Relaxed crystal structures

Ca2YIr4Ge4 (I-42m), relaxed in r2SCAN:
{"group": "I-42m", "cell": {"a": 7.631, "c": 7.459}, "sites": [["Y", "2b", 0, 0, 0.5], ["Ca", "4c", 0, 0.5, 0], ["Ir", "8i", 0.1317, 0.1317, 0.1389], ["Ge", "8i", 0.3119, 0.3119, 0.3132]]}
